Relaxed crystal structures

EuI2 (Pnma), relaxed in r2SCAN+rVV10:
{"group": "Pnma", "cell": {"a": 12.215, "b": 4.789, "c": 8.337}, "sites": [["Eu", "4c", 0.3271, 0.25, 0.371], ["I", "4c", 0.1062, 0.25, 0.1288], ["I", "4c", 0.6185, 0.25, 0.8815]]}

Eu2IBrF2 (Pmma), relaxed in r2SCAN+rVV10:
{"group": "Pmma", "cell": {"a": 5.903, "b": 5.851, "c": 8.242}, "sites": [["Eu", "2e", 0.25, 0, 0.8295], ["Eu", "2f", 0.25, 0.5, 0.1646], ["F", "4g", 0, 0.2473, 0], ["I", "2e", 0.25, 0, 0.3527], ["Br", "2f", 0.25, 0.5, 0.681]]}

Eu2IBrF2 (P21/m), relaxed in r2SCAN+rVV10:
{"group": "P2_1/m", "cell": {"a": 8.365, "b": 4.182, "c": 8.009, "beta": 90.68}, "sites": [["Eu", "2e", 0.8736, 0.25, 0.1734], ["Eu", "2e", 0.3807, 0.25, 0.1692], ["F", "2e", 0.1238, 0.25, -0.0003], ["F", "2e", 0.6268, 0.25, 0.0002], ["I", "2e", 0.8647, 0.25, 0.6433], ["Br", "2e", 0.3773, 0.25, 0.6755]]}
